Relaxed structures from a DFT study of these cases:
- cleavage on the (110) plane of BN (F-43m)
- the (110) surface of BN (F-43m); cut between atomic planes 1.28 Å apart, with B and N outermost on both sides

They can include metastable forms, forms that only their symmetry keeps from distorting, and reference structures, such as a clean host or a free molecule. Many lattices were held, and may come from another functional. Learned potentials proposed many of the starting structures, and made any amorphous part.

A slab (15 B and 15 N atoms), relaxed in r2SCAN with the first 6 atoms held:
30
Lattice="2.5527 0 0 0 3.61 0 0 0 30.4" pbc="T T F"
B 1.276 1.805 13.908
N 2.552 2.708 13.908
B 2.552 0 15.184
N 1.276 0.903 15.184
B 1.276 1.805 16.46
N 2.552 2.708 16.46
N 2.552 2.653 6.249
B 1.276 1.992 6.461
B 2.552 0.012 7.466
N 1.276 0.888 7.491
B 1.276 1.813 8.815
N 2.552 2.711 8.803
N 1.276 0.901 10.075
B 2.552 3.608 10.074
B 1.276 1.805 11.355
N 2.552 2.707 11.355
N 1.276 0.902 12.631
B 2.552 3.609 12.631
N 1.276 0.902 17.737
B 2.552 3.609 17.737
B 1.276 1.805 19.012
N 2.552 2.707 19.013
N 1.276 0.901 20.292
B 2.552 3.608 20.294
B 1.276 1.813 21.553
N 2.552 2.711 21.565
B 2.552 0.012 22.902
N 1.276 0.888 22.877
B 1.276 1.992 23.907
N 2.552 2.653 24.118
